Relaxed surfaces of YCrO4F (C2/m)

Miller indices refer to the conventional cell with roughly a = 9.3 Å, b = 7.2 Å, c = 6.7 Å, beta = 106.7°. A slab's termination, or an adsorbate's site, needn't be the most stable one. Unless it was free, the lattice is the bulk crystal's, which may come from another functional.

A (001) slab (4 Cr, 4 F, 16 O and 4 Y atoms), relaxed in r2SCAN:
28
Lattice="5.8293 0 0 -1.4367 5.6495 0 0 0 28.2991" pbc="T T F"
O 4.596 0.959 7.697
Cr 4.32 1.174 9.218
O 3.032 2.175 9.399
F -0.24 4.719 9.786
O -0.132 1.765 10.004
O 2.649 5.343 10.004
Y 1.413 3.434 10.431
Y -1.288 5.534 11.569
O 1.672 1.586 11.993
O 3.267 3.638 11.993
F 0.398 4.223 12.157
O 4.282 1.203 12.534
Cr 3.025 2.181 12.774
O -1.145 5.423 13.958
O 2.763 2.384 14.341
Cr -1.407 5.626 15.525
O 4.602 0.954 15.765
F 1.22 3.584 16.142
O 1.383 0.571 16.306
O 4.18 4.168 16.306
Y 2.906 2.273 16.73
Y 0.205 4.373 17.869
O 3.187 0.392 18.295
O 4.798 2.464 18.295
F 1.858 3.088 18.513
O -1.414 5.632 18.9
Cr 4.564 0.983 19.082
O 4.288 1.198 20.602

A (001) slab (6 Cr, 6 F, 24 O and 6 Y atoms), relaxed in r2SCAN with the first 16 atoms held:
42
Lattice="5.8293 0 0 -1.4367 5.6495 0 0 0 34.6466" pbc="T T F"
O -1.111 5.396 13.997
O 2.729 2.41 14.302
Cr -1.4 5.621 15.562
O 4.602 0.954 15.76
F 1.184 3.612 16.179
O 1.37 0.58 16.352
O 4.168 4.179 16.352
Y 2.886 2.288 16.655
Y 0.229 4.354 17.992
O 3.182 0.414 18.294
O 4.776 2.464 18.294
F 1.931 3.031 18.468
O 5.779 0.039 18.886
Cr 4.515 1.022 19.084
O 0.386 4.232 20.345
O 4.227 1.246 20.649
O 4.613 0.946 7.696
Cr 4.325 1.17 9.214
O 3.036 2.172 9.379
F -0.242 4.721 9.788
O -0.134 1.767 10.006
O 2.647 5.344 10.006
Y 1.417 3.431 10.41
Y -1.277 5.525 11.584
O 1.693 1.57 11.959
O 3.288 3.622 11.959
F 0.415 4.21 12.151
O 4.296 1.192 12.555
Cr 3.034 2.173 12.747
Cr 0.081 4.469 21.899
O -1.181 5.451 22.092
F 2.701 2.433 22.496
O -0.173 3.021 22.687
O 1.422 5.073 22.687
Y 4.392 1.118 23.062
Y 1.699 3.212 24.236
O 0.468 1.299 24.64
O 3.249 4.876 24.64
F 3.357 1.922 24.858
O 0.079 4.471 25.267
Cr -1.21 5.473 25.433
O 5.769 0.047 26.951
